Relaxed structures from a DFT study of a Si dangling bond (backed by two Si and one Ge) near the interface of SiO2 on Si0.5Ge0.5(001) strained to Si

They can include metastable forms and reference structures, such as a clean host or a free molecule. Learned potentials proposed many of the starting structures, and made any amorphous part.

A reaction's end (Ge44H7O70Si89, net moment 1 μB), relaxed in r2SCAN:
210
Lattice="10.8886 0 0 0 10.8886 0 0.5626 0.159 30.5215" pbc="T T T"
O 2.836 8.157 0.097
O 8.377 2.653 0.212
Si 4.415 4.141 0.638
Si 1.685 7.074 0.589
Si 3.883 9.327 0.622
Si 1.334 1.257 0.739
Si 7.272 1.552 0.762
Si 9.454 3.74 0.838
Si 9.219 9.179 0.838
Si 7.615 7.487 1.019
Si 2.804 5.387 1.856
Ge 5.587 8.266 1.93
Si 8.344 5.484 1.963
Ge 0.177 8.228 2.003
Si 2.81 10.885 2.017
Ge 5.734 2.812 2.063
Si 8.272 10.858 2.142
Ge 0.099 2.616 2.199
Ge 4.21 6.764 3.298
Ge 4.231 1.391 3.367
Si 1.546 4.072 3.391
Ge 9.71 6.79 3.427
Si 7.049 4.174 3.468
Si 6.889 9.543 3.477
Si 1.516 9.556 3.457
Ge 9.615 1.273 3.596
Si 2.896 2.764 4.787
Ge 0.191 5.387 4.847
Ge 5.573 5.441 4.825
Si 2.898 8.174 4.752
Si 8.306 8.186 4.782
Si 8.33 2.784 4.872
Ge 0.15 10.803 4.943
Ge 5.548 10.898 4.869
Ge 1.558 1.384 6.229
Si 4.205 4.086 6.231
Ge 1.582 6.813 6.214
Ge 6.986 6.829 6.228
Si 4.172 9.514 6.225
Ge 6.97 1.401 6.252
Si 9.682 4.075 6.269
Si 9.611 9.473 6.274
Si 2.881 5.423 7.64
Si 8.311 5.411 7.622
Ge 0.159 8.166 7.64
Ge 5.587 8.216 7.638
Si 2.849 10.852 7.628
Si 8.297 10.867 7.642
Ge 0.17 2.743 7.671
Ge 5.59 2.776 7.659
Ge 4.188 1.358 9.017
Ge 9.659 6.767 9.034
Si 1.52 9.526 9.046
Ge 9.644 1.346 9.066
Si 1.56 4.083 9.056
Si 6.995 4.095 9.059
Ge 4.214 6.808 9.061
Si 6.96 9.551 9.055
Si 2.896 2.745 10.448
Si 8.31 8.172 10.396
Ge 5.56 10.892 10.449
Si 8.314 2.753 10.472
Ge 5.614 5.418 10.473
Ge 11.043 5.382 10.455
Si 2.864 8.208 10.452
Ge 11.033 10.84 10.478
Ge 1.548 6.78 11.847
Si 9.604 9.481 11.821
Ge 1.569 1.357 11.855
Ge 6.921 1.403 11.877
Si 4.231 4.072 11.869
Si 9.672 4.065 11.885
Ge 7.017 6.817 11.869
Si 4.178 9.572 11.858
Ge 10.966 8.116 13.212
Ge 5.595 8.246 13.202
Si 8.225 10.804 13.177
Ge 11.078 2.726 13.266
Si 2.918 5.412 13.256
Si 8.35 5.415 13.287
Si 2.872 10.888 13.324
Ge 5.568 2.793 13.377
Ge 9.611 1.246 14.504
Ge 4.278 6.849 14.625
Si 1.465 9.443 14.556
Si 1.601 4.074 14.656
Si 7.028 4.147 14.743
Si 6.92 9.539 14.677
Ge 4.178 1.393 14.828
Ge 9.649 6.779 14.762
Si 10.941 10.718 15.862
Si 8.38 2.656 15.966
Si 2.809 8.165 15.966
Ge 11.136 5.384 16.092
Ge 5.825 5.707 16.123
Si 8.273 8.235 16.085
Si 3.029 2.992 16.225
Ge 5.622 10.884 16.186
O 1.087 0.887 16.57
Si 10.083 3.608 17.245
Si 7.324 1.164 17.425
Si 4.243 4.598 17.361
Si 1.84 6.576 17.392
Si 3.981 9.596 17.364
Si 9.447 9.751 17.374
Si 0.806 2.001 17.714
O 2.301 2.651 17.716
Ge 6.952 7.179 17.78
O 3.079 5.633 17.913
O 8.42 10.927 17.923
H 3.065 10.546 18.056
O 5.028 3.973 18.647
H 9.654 3.997 18.602
O 6.826 2.009 18.734
O 1.125 7.204 18.715
O 10.008 8.959 18.703
Si 5.341 8.544 18.895
O 11.215 1.195 19.036
Si 6.337 3.404 19.394
O 7.559 4.479 19.445
Si 10.654 7.664 19.445
O 9.612 6.41 19.477
Si 8.027 6.033 19.662
O 5.938 9.84 19.738
O 4.768 7.516 20.054
Si 10.935 1.232 20.622
O 5.867 3.101 20.897
O 11.069 8.129 20.94
O 9.347 1.175 21.001
O 0.684 2.604 21.157
Si 5.649 10.399 21.234
O 0.719 10.776 21.245
O 4.66 0.783 21.307
O 7.764 6.345 21.254
O 3.275 2.971 21.522
Si 4.731 2.341 21.748
Si 4.577 7.66 21.659
O 7.052 10.882 21.848
O 1.598 4.966 21.895
Si 10.955 9.435 21.884
O 3.051 7.267 22.021
Si 8.608 0.242 22.113
Si 1.792 3.346 22.058
O 4.95 9.189 22.069
O 9.373 9.704 22.138
O 5.533 6.66 22.491
Si 7.037 6.111 22.687
Si 2.33 6.066 22.828
O 7.03 4.548 23.139
O 5.228 2.531 23.283
O 0.808 9.165 23.286
O 8.74 0.944 23.557
O 1.518 2.823 23.56
O 3.465 5.229 23.624
O 1.324 6.679 23.931
O 7.714 6.964 23.895
Si 6.233 3.505 24.102
H 1.999 3.204 24.302
Si 0.677 8.063 24.454
O 10.023 7.785 24.774
Si 8.103 1.201 25.007
O 7.228 2.562 24.962
O 5.378 4.389 25.158
Si 3.938 5.108 25.153
Si 8.601 7.222 25.22
O 7.197 10.803 25.46
O 2.799 4.166 25.828
O 4.033 6.572 25.82
O 1.387 8.6 25.784
O 9.339 1.416 26.024
O 8.786 5.816 26.025
O 7.96 8.346 26.221
O 5.439 8.83 26.2
Si 6.881 9.545 26.434
H 2.824 10.602 26.371
O 0.799 2.635 26.627
Si 4.546 7.658 26.905
Si 2.153 9.429 26.94
Si 10.201 2.202 27.131
Si 2.033 3.56 27.113
O 9.436 3.6 27.471
Si 8.971 5.144 27.484
O 3.266 8.402 27.56
O 3.083 2.637 27.921
O 5.227 4.168 27.905
O 1.527 4.813 27.994
O 5.432 6.838 27.994
O 6.918 10.122 27.971
O 1.087 9.923 28.054
O 5.381 1.451 28.215
O 7.573 5.252 28.267
O 10.083 6.051 28.31
O 10.377 1.171 28.369
Si 4.566 2.82 28.534
Si 6.004 5.436 28.579
Si 6.139 0.245 29.005
Si 0.56 5.522 29.075
H 8.713 7.241 29.144
Si 11.057 10.765 29.087
H 7.775 8.491 29.208
O 7.902 7.592 29.571
O 9.946 9.761 29.734
O 1.391 6.709 29.786
O 5.066 10.229 29.809
O 7.227 0.925 29.975
O 4.502 3.1 30.124
O 10.954 4.408 30.116
O 5.768 5.387 30.184
H 2.477 2.36 30.311
O 1.027 0.355 30.357

A reaction's end (Ge44H7O70Si89, net moment 1 μB), relaxed in r2SCAN:
210
Lattice="10.8886 0 0 0 10.8886 0 0.5626 0.159 30.5215" pbc="T T T"
O 2.836 8.156 0.097
O 8.376 2.652 0.212
Si 4.415 4.14 0.639
Si 1.684 7.073 0.589
Si 3.882 9.326 0.622
Si 1.333 1.256 0.74
Si 7.272 1.552 0.762
Si 9.454 3.739 0.839
Si 9.219 9.179 0.838
Si 7.614 7.487 1.017
Si 2.803 5.386 1.857
Ge 5.587 8.266 1.929
Si 8.344 5.484 1.962
Ge 0.176 8.227 2.003
Si 2.81 10.884 2.018
Ge 5.734 2.811 2.064
Si 8.272 10.858 2.142
Ge 0.099 2.616 2.199
Ge 4.21 6.764 3.298
Ge 4.231 1.39 3.367
Si 1.546 4.072 3.391
Ge 9.71 6.789 3.426
Si 7.049 4.174 3.468
Si 6.889 9.543 3.477
Si 1.516 9.555 3.457
Ge 9.614 1.273 3.596
Si 2.896 2.763 4.787
Ge 0.19 5.387 4.847
Ge 5.573 5.441 4.825
Si 2.898 8.174 4.752
Si 8.306 8.186 4.782
Si 8.33 2.784 4.872
Ge 0.149 10.802 4.943
Ge 5.548 10.897 4.869
Ge 1.558 1.383 6.228
Si 4.205 4.086 6.231
Ge 1.581 6.813 6.214
Ge 6.986 6.828 6.228
Si 4.172 9.514 6.225
Ge 6.97 1.401 6.252
Si 9.682 4.074 6.269
Si 9.61 9.472 6.274
Si 2.881 5.423 7.64
Si 8.311 5.411 7.622
Ge 0.159 8.166 7.639
Ge 5.587 8.215 7.638
Si 2.849 10.852 7.628
Si 8.297 10.867 7.641
Ge 0.17 2.743 7.671
Ge 5.59 2.776 7.659
Ge 4.188 1.358 9.017
Ge 9.659 6.767 9.034
Si 1.52 9.526 9.046
Ge 9.644 1.346 9.066
Si 1.56 4.082 9.055
Si 6.995 4.095 9.059
Ge 4.214 6.807 9.061
Si 6.96 9.551 9.055
Si 2.896 2.745 10.448
Si 8.31 8.172 10.396
Ge 5.56 10.892 10.449
Si 8.314 2.753 10.472
Ge 5.614 5.418 10.473
Ge 11.043 5.382 10.455
Si 2.864 8.208 10.452
Ge 11.033 10.839 10.478
Ge 1.548 6.78 11.847
Si 9.604 9.481 11.821
Ge 1.569 1.357 11.854
Ge 6.922 1.403 11.877
Si 4.231 4.071 11.869
Si 9.672 4.065 11.885
Ge 7.016 6.816 11.869
Si 4.178 9.571 11.858
Ge 10.966 8.116 13.212
Ge 5.595 8.246 13.202
Si 8.226 10.804 13.177
Ge 11.078 2.726 13.266
Si 2.918 5.412 13.255
Si 8.35 5.415 13.287
Si 2.872 10.888 13.324
Ge 5.568 2.793 13.376
Ge 9.611 1.246 14.504
Ge 4.277 6.849 14.625
Si 1.465 9.443 14.556
Si 1.601 4.074 14.655
Si 7.028 4.147 14.743
Si 6.92 9.539 14.677
Ge 4.179 1.393 14.828
Ge 9.649 6.778 14.762
Si 10.941 10.719 15.862
Si 8.38 2.656 15.966
Si 2.809 8.165 15.966
Ge 11.136 5.384 16.092
Ge 5.824 5.706 16.122
Si 8.273 8.234 16.085
Si 3.029 2.992 16.224
Ge 5.622 10.884 16.187
O 1.087 0.887 16.571
Si 10.083 3.608 17.245
Si 7.324 1.164 17.425
Si 4.242 4.597 17.361
Si 1.84 6.576 17.392
Si 3.981 9.594 17.365
Si 9.447 9.751 17.373
Si 0.807 2.001 17.714
O 2.302 2.652 17.716
Ge 6.952 7.179 17.779
O 3.079 5.632 17.913
O 8.42 10.926 17.922
H 3.066 10.543 18.06
O 5.027 3.972 18.647
H 9.655 3.997 18.601
O 6.826 2.009 18.734
O 1.125 7.204 18.715
O 10.008 8.959 18.702
Si 5.342 8.543 18.896
O 11.216 1.197 19.037
Si 6.337 3.403 19.393
O 7.559 4.479 19.443
Si 10.653 7.664 19.445
O 9.611 6.41 19.477
Si 8.026 6.033 19.661
O 5.937 9.841 19.738
O 4.771 7.516 20.056
Si 10.935 1.233 20.622
O 5.868 3.102 20.896
O 11.069 8.129 20.939
O 9.347 1.177 21
O 0.685 2.605 21.158
Si 5.648 10.4 21.234
O 0.718 10.776 21.246
O 4.659 0.785 21.306
O 7.763 6.345 21.253
O 3.275 2.973 21.52
Si 4.731 2.342 21.747
Si 4.578 7.661 21.662
O 7.052 10.884 21.847
O 1.598 4.967 21.897
Si 10.954 9.435 21.883
O 3.052 7.267 22.022
Si 8.608 0.243 22.112
Si 1.793 3.347 22.058
O 4.949 9.191 22.07
O 9.371 9.704 22.136
O 5.535 6.663 22.495
Si 7.038 6.112 22.688
Si 2.33 6.067 22.829
O 7.03 4.549 23.14
O 5.227 2.534 23.283
O 0.805 9.165 23.286
O 8.74 0.943 23.557
O 1.521 2.823 23.561
O 3.466 5.229 23.625
O 1.325 6.68 23.932
O 7.721 6.965 23.893
Si 6.233 3.506 24.103
H 2.003 3.203 24.302
Si 0.679 8.064 24.455
O 10.027 7.785 24.783
Si 8.103 1.201 25.007
O 7.227 2.561 24.961
O 5.379 4.39 25.159
Si 3.938 5.108 25.154
Si 8.602 7.222 25.221
O 7.197 10.802 25.459
O 2.8 4.163 25.828
O 4.031 6.571 25.823
O 1.394 8.604 25.781
O 9.338 1.416 26.024
O 8.784 5.815 26.026
O 7.959 8.346 26.221
O 5.439 8.829 26.199
Si 6.88 9.545 26.433
H 2.828 10.606 26.376
O 0.799 2.635 26.627
Si 4.545 7.658 26.906
Si 2.155 9.431 26.941
Si 10.2 2.202 27.131
Si 2.031 3.56 27.113
O 9.436 3.599 27.471
Si 8.969 5.142 27.485
O 3.267 8.403 27.562
O 3.079 2.638 27.925
O 5.224 4.168 27.906
O 1.523 4.815 27.991
O 5.432 6.838 27.995
O 6.918 10.123 27.971
O 1.087 9.923 28.053
O 5.378 1.45 28.216
O 7.571 5.249 28.267
O 10.079 6.051 28.312
O 10.376 1.171 28.369
Si 4.564 2.819 28.536
Si 6.002 5.435 28.579
Si 6.138 0.244 29.005
Si 0.558 5.522 29.075
H 8.716 7.24 29.143
Si 11.057 10.765 29.087
H 7.778 8.491 29.205
O 7.905 7.592 29.57
O 9.947 9.761 29.733
O 1.389 6.709 29.786
O 5.066 10.227 29.809
O 7.226 0.926 29.975
O 4.502 3.098 30.126
O 10.955 4.408 30.116
O 5.767 5.387 30.185
H 2.479 2.36 30.313
O 1.027 0.356 30.356

A reaction's end (Ge44H7O70Si89, net moment 1 μB), relaxed in r2SCAN:
210
Lattice="10.8886 0 0 0 10.8886 0 0.5626 0.159 30.5215" pbc="T T T"
O 2.843 8.184 0.117
H 7.296 9.585 0.129
O 8.385 2.715 0.234
Si 1.646 7.133 0.55
Si 4.368 4.15 0.624
Si 8.738 9.22 0.554
Si 3.937 9.319 0.631
Si 1.311 1.214 0.722
Si 7.267 1.616 0.734
Si 7.438 7.26 0.769
Si 9.481 3.781 0.851
Si 2.768 5.429 1.87
Ge 0.059 8.306 1.917
Si 8.308 5.451 2
Ge 5.597 8.195 1.956
Si 2.807 10.86 2.015
Si 8.263 0.018 2.127
Ge 5.693 2.821 2.066
Ge 0.114 2.616 2.191
Ge 4.181 6.766 3.326
Ge 4.205 1.385 3.361
Si 1.525 4.093 3.39
Ge 9.694 6.825 3.386
Si 1.475 9.522 3.419
Si 6.884 9.555 3.446
Si 7.018 4.147 3.489
Ge 9.625 1.274 3.589
Si 2.881 2.773 4.793
Ge 0.152 5.417 4.831
Ge 5.552 5.437 4.84
Si 2.862 8.169 4.768
Si 8.299 8.204 4.785
Si 8.312 2.763 4.886
Ge 0.154 10.796 4.936
Ge 5.533 10.895 4.86
Ge 1.546 1.385 6.227
Si 4.192 4.085 6.242
Ge 1.55 6.812 6.221
Ge 6.969 6.837 6.221
Si 4.155 9.515 6.22
Ge 6.954 1.382 6.257
Si 9.659 4.086 6.259
Si 9.607 9.484 6.274
Si 2.862 5.422 7.65
Si 8.295 5.421 7.625
Ge 5.573 8.218 7.641
Si 2.841 10.861 7.632
Ge 0.156 2.751 7.665
Ge 5.58 2.771 7.666
Ge 0.14 8.17 7.652
Si 8.287 10.863 7.655
Ge 4.178 1.361 9.027
Ge 9.644 6.77 9.044
Si 1.509 9.533 9.049
Ge 9.631 1.356 9.067
Si 1.544 4.081 9.062
Si 6.981 4.101 9.062
Ge 4.199 6.813 9.063
Si 6.946 9.549 9.063
Si 8.296 8.172 10.408
Si 2.884 2.747 10.458
Si 8.303 2.761 10.477
Ge 5.599 5.422 10.478
Ge 11.032 5.385 10.463
Si 2.852 8.214 10.458
Ge 11.023 10.849 10.481
Ge 5.552 10.896 10.458
Si 9.595 9.486 11.824
Ge 1.559 1.359 11.864
Ge 6.914 1.409 11.882
Si 4.221 4.075 11.876
Si 9.663 4.069 11.893
Ge 1.54 6.784 11.852
Ge 7.004 6.817 11.879
Si 4.169 9.575 11.865
Ge 10.958 8.12 13.217
Ge 5.586 8.25 13.211
Si 8.218 10.809 13.181
Ge 11.069 2.73 13.275
Si 2.91 5.418 13.263
Si 8.341 5.419 13.296
Si 2.865 10.891 13.332
Ge 5.562 2.798 13.383
Ge 9.603 1.249 14.511
Ge 4.272 6.851 14.634
Si 1.459 9.444 14.562
Si 1.594 4.079 14.662
Si 6.915 9.544 14.684
Ge 4.175 1.396 14.834
Si 7.022 4.151 14.754
Ge 9.643 6.782 14.77
Si 10.938 10.724 15.868
Si 8.377 2.659 15.975
Si 2.805 8.168 15.972
Ge 11.13 5.386 16.102
Ge 5.823 5.715 16.133
Si 8.271 8.242 16.092
Si 3.029 2.999 16.226
Ge 5.617 10.887 16.195
O 1.088 0.898 16.56
Si 10.084 3.606 17.258
Si 7.321 1.168 17.434
Si 4.242 4.602 17.369
Si 1.837 6.58 17.399
Si 3.976 9.597 17.373
Si 9.448 9.757 17.383
Si 0.814 2 17.719
O 2.306 2.655 17.716
Ge 6.954 7.187 17.788
O 3.075 5.635 17.917
O 8.418 10.931 17.927
H 3.058 10.547 18.061
H 9.654 3.995 18.613
O 6.824 2.016 18.739
O 5.027 3.975 18.651
O 1.126 7.213 18.719
O 10.008 8.964 18.709
Si 5.342 8.549 18.903
O 0.35 1.18 19.036
Si 6.339 3.411 19.401
O 7.56 4.488 19.438
O 9.615 6.415 19.476
Si 10.656 7.671 19.456
Si 8.031 6.038 19.671
O 5.937 9.851 19.735
O 4.779 7.519 20.06
Si 10.958 1.227 20.625
O 5.877 3.115 20.904
O 11.074 8.134 20.947
O 9.368 1.17 20.986
O 0.709 2.603 21.145
Si 5.663 10.406 21.238
O 4.679 0.793 21.314
O 7.773 6.348 21.259
O 0.74 10.774 21.257
O 3.292 2.974 21.538
Si 4.59 7.664 21.669
Si 4.75 2.349 21.765
O 7.074 10.882 21.835
O 1.611 4.969 21.9
Si 10.971 9.436 21.902
O 3.065 7.267 22.025
Si 8.627 0.251 22.11
Si 1.804 3.349 22.063
O 4.962 9.196 22.069
O 9.391 9.713 22.154
O 5.55 6.67 22.497
Si 7.054 6.123 22.702
Si 2.351 6.063 22.837
O 7.046 4.559 23.15
O 5.259 2.533 23.293
O 0.825 9.155 23.299
O 8.757 0.98 23.537
O 1.515 2.821 23.559
O 3.491 5.219 23.619
O 1.355 6.676 23.946
O 7.736 6.984 23.896
Si 6.26 3.511 24.118
H 1.984 3.199 24.309
Si 0.698 8.055 24.473
O 10.048 7.763 24.786
Si 8.125 1.204 24.998
O 7.261 2.573 24.972
O 5.395 4.386 25.171
Si 3.955 5.106 25.155
Si 8.614 7.227 25.236
O 7.21 10.803 25.41
O 2.811 4.166 25.821
O 4.048 6.577 25.802
O 1.405 8.6 25.801
O 9.362 1.382 26.019
O 8.76 5.818 26.032
O 7.989 8.373 26.217
O 5.471 8.825 26.174
H 2.898 10.579 26.305
Si 6.9 9.565 26.416
O 0.818 2.624 26.586
Si 4.587 7.652 26.887
Si 2.217 9.436 26.922
Si 10.227 2.189 27.112
Si 2.044 3.543 27.098
O 9.471 3.581 27.444
Si 8.982 5.127 27.484
O 3.317 8.403 27.554
O 3.075 2.603 27.903
O 5.174 4.194 27.936
O 6.915 10.19 27.927
O 1.569 4.776 28.019
O 5.474 6.826 27.964
O 1.206 9.982 28.059
O 5.352 1.462 28.225
O 7.562 5.095 28.227
O 10.133 6.007 28.25
O 10.427 1.172 28.363
Si 4.541 2.829 28.539
Si 6.036 5.436 28.585
Si 6.163 0.277 28.993
Si 0.58 5.532 29.044
H 7.794 8.02 29.146
Si 11.084 10.742 29.063
O 9.982 9.677 29.585
O 1.427 6.733 29.731
O 7.641 7.232 29.681
O 5.131 10.253 29.849
O 7.228 1.067 29.918
O 4.437 3.102 30.139
H 2.434 2.279 30.247
O 10.991 4.477 30.162
O 5.752 5.369 30.193
O 0.943 0.31 30.417

A reaction's end (Ge44H7O70Si89, net moment 1 μB), relaxed in r2SCAN:
210
Lattice="10.8886 0 0 0 10.8886 0 0.5626 0.159 30.5215" pbc="T T T"
O 2.851 8.154 0.104
O 8.379 2.651 0.212
Si 4.395 4.15 0.644
Si 1.694 7.072 0.587
Si 3.896 9.325 0.631
Si 1.297 1.229 0.712
Si 7.281 1.546 0.761
Si 9.449 3.753 0.827
Si 9.209 9.149 0.847
Si 7.587 7.471 0.992
Si 2.802 5.396 1.871
Ge 5.724 2.804 2.047
Si 8.324 5.483 1.957
Ge 0.175 8.215 1.998
Ge 5.584 8.26 1.958
Si 2.798 10.886 1.999
Si 8.278 10.851 2.14
Ge 0.105 2.629 2.178
Ge 4.204 6.764 3.316
Ge 4.218 1.39 3.355
Si 1.543 4.074 3.392
Ge 9.695 6.786 3.418
Si 1.511 9.553 3.447
Si 7.037 4.167 3.461
Si 6.887 9.553 3.485
Ge 9.626 1.276 3.58
Si 2.892 2.764 4.784
Ge 0.182 5.386 4.842
Ge 5.571 5.435 4.828
Si 2.89 8.178 4.755
Si 8.304 8.188 4.779
Si 8.329 2.779 4.858
Ge 0.151 10.804 4.936
Ge 5.537 10.904 4.866
Ge 1.556 1.384 6.226
Ge 6.966 1.405 6.245
Si 4.2 4.085 6.231
Ge 1.572 6.814 6.211
Ge 6.984 6.829 6.226
Si 4.167 9.517 6.224
Si 9.675 4.072 6.263
Si 9.609 9.476 6.269
Si 2.874 5.425 7.636
Si 8.309 5.411 7.619
Ge 0.154 8.169 7.637
Ge 5.583 8.216 7.634
Si 2.846 10.855 7.628
Si 8.292 10.869 7.635
Ge 0.165 2.744 7.666
Ge 5.589 2.779 7.656
Ge 4.188 1.36 9.015
Ge 9.656 6.769 9.031
Si 1.517 9.528 9.044
Ge 9.64 1.346 9.061
Si 1.556 4.083 9.052
Si 6.993 4.098 9.057
Ge 4.21 6.808 9.057
Si 6.958 9.552 9.05
Si 2.895 2.747 10.445
Si 2.862 8.21 10.449
Si 8.309 8.174 10.393
Ge 5.56 10.893 10.446
Si 8.313 2.755 10.469
Ge 5.612 5.421 10.47
Ge 11.042 5.384 10.452
Ge 11.03 10.841 10.475
Ge 1.547 6.782 11.844
Si 9.603 9.482 11.819
Ge 1.568 1.359 11.851
Ge 6.922 1.405 11.874
Si 4.23 4.074 11.866
Si 9.671 4.067 11.882
Ge 7.015 6.819 11.867
Si 4.177 9.573 11.855
Ge 10.966 8.118 13.21
Ge 5.595 8.249 13.2
Si 8.227 10.807 13.175
Ge 11.078 2.729 13.263
Si 2.918 5.415 13.253
Si 8.349 5.418 13.284
Si 2.872 10.89 13.32
Ge 5.569 2.796 13.373
Ge 9.613 1.249 14.502
Ge 4.277 6.853 14.622
Si 1.466 9.445 14.554
Si 1.601 4.077 14.652
Si 7.029 4.149 14.741
Si 6.922 9.542 14.674
Ge 4.181 1.395 14.824
Ge 9.65 6.779 14.761
Si 10.943 10.721 15.861
Si 8.383 2.659 15.965
Si 2.81 8.168 15.965
Ge 11.137 5.385 16.092
Ge 5.825 5.711 16.119
Si 8.275 8.238 16.082
Si 3.031 2.995 16.217
Ge 5.624 10.887 16.183
O 1.091 0.886 16.572
Si 10.088 3.607 17.247
Si 7.327 1.166 17.423
Si 4.244 4.601 17.357
Si 1.841 6.579 17.391
Si 3.983 9.598 17.363
Si 9.449 9.753 17.371
Si 0.815 2.001 17.715
O 2.309 2.654 17.711
Ge 6.953 7.184 17.776
O 3.08 5.634 17.911
O 8.423 10.929 17.92
H 3.07 10.55 18.056
O 5.029 3.973 18.641
H 9.662 3.996 18.603
O 6.827 2.01 18.732
O 1.128 7.206 18.716
O 10.011 8.963 18.701
Si 5.346 8.55 18.894
O 11.236 1.198 19.043
Si 6.342 3.408 19.387
O 7.564 4.482 19.429
Si 10.656 7.668 19.445
O 9.613 6.415 19.475
Si 8.028 6.036 19.654
O 5.945 9.848 19.733
O 4.776 7.525 20.057
Si 10.945 1.237 20.627
O 5.876 3.115 20.892
O 11.071 8.134 20.94
O 9.353 1.183 20.991
O 0.692 2.61 21.164
O 7.76 6.343 21.245
Si 5.65 10.416 21.225
O 4.66 0.8 21.287
O 0.718 10.78 21.26
O 3.282 2.992 21.513
Si 4.736 2.354 21.738
Si 4.583 7.678 21.662
O 7.051 10.907 21.842
O 1.605 4.975 21.918
Si 10.946 9.437 21.888
O 3.059 7.277 22.023
Si 8.61 0.252 22.102
Si 1.801 3.354 22.063
O 4.946 9.212 22.063
O 9.361 9.707 22.121
O 5.546 6.694 22.503
Si 7.044 6.125 22.686
Si 2.345 6.079 22.841
O 7.016 4.565 23.144
O 5.23 2.535 23.274
O 0.779 9.164 23.299
O 8.758 0.95 23.547
O 1.542 2.817 23.563
O 3.49 5.254 23.637
O 1.349 6.694 23.95
O 7.751 6.974 23.878
Si 6.232 3.507 24.099
H 2.006 3.212 24.308
Si 0.685 8.068 24.476
O 10.047 7.756 24.834
O 7.238 2.567 24.945
Si 8.107 1.205 24.992
O 5.372 4.364 25.172
Si 3.939 5.097 25.169
Si 8.601 7.217 25.231
O 7.183 10.808 25.416
O 2.776 4.16 25.813
O 1.417 8.628 25.786
O 4.052 6.538 25.882
O 9.332 1.409 26.025
O 8.722 5.812 26.043
O 7.952 8.366 26.197
O 5.431 8.826 26.198
Si 6.872 9.561 26.403
H 2.84 10.616 26.444
O 0.78 2.645 26.659
Si 4.558 7.657 26.93
Si 2.162 9.43 26.974
Si 10.175 2.204 27.144
Si 2.043 3.543 27.115
O 9.393 3.59 27.479
Si 8.983 5.161 27.506
O 3.275 8.393 27.587
O 3.117 2.601 27.867
O 5.245 4.174 27.912
O 6.909 10.156 27.927
O 5.485 6.871 28.035
O 1.621 4.779 28.054
O 1.08 9.903 28.086
O 10.181 6.022 28.215
O 5.397 1.466 28.258
O 7.604 5.277 28.333
O 10.352 1.148 28.369
Si 4.565 2.827 28.538
Si 6.028 5.427 28.594
Si 6.159 0.24 29.006
Si 0.594 5.517 29.06
Si 11.011 10.736 29.092
H 6.931 7.987 29.225
H 8.437 8.48 29.211
O 7.824 7.798 29.564
O 9.889 9.711 29.712
O 1.414 6.708 29.783
O 5.107 10.192 29.808
O 7.258 0.9 29.977
O 4.437 3.139 30.119
O 10.942 4.428 30.109
H 2.427 2.262 30.209
O 5.761 5.397 30.196
O 0.924 0.312 30.408
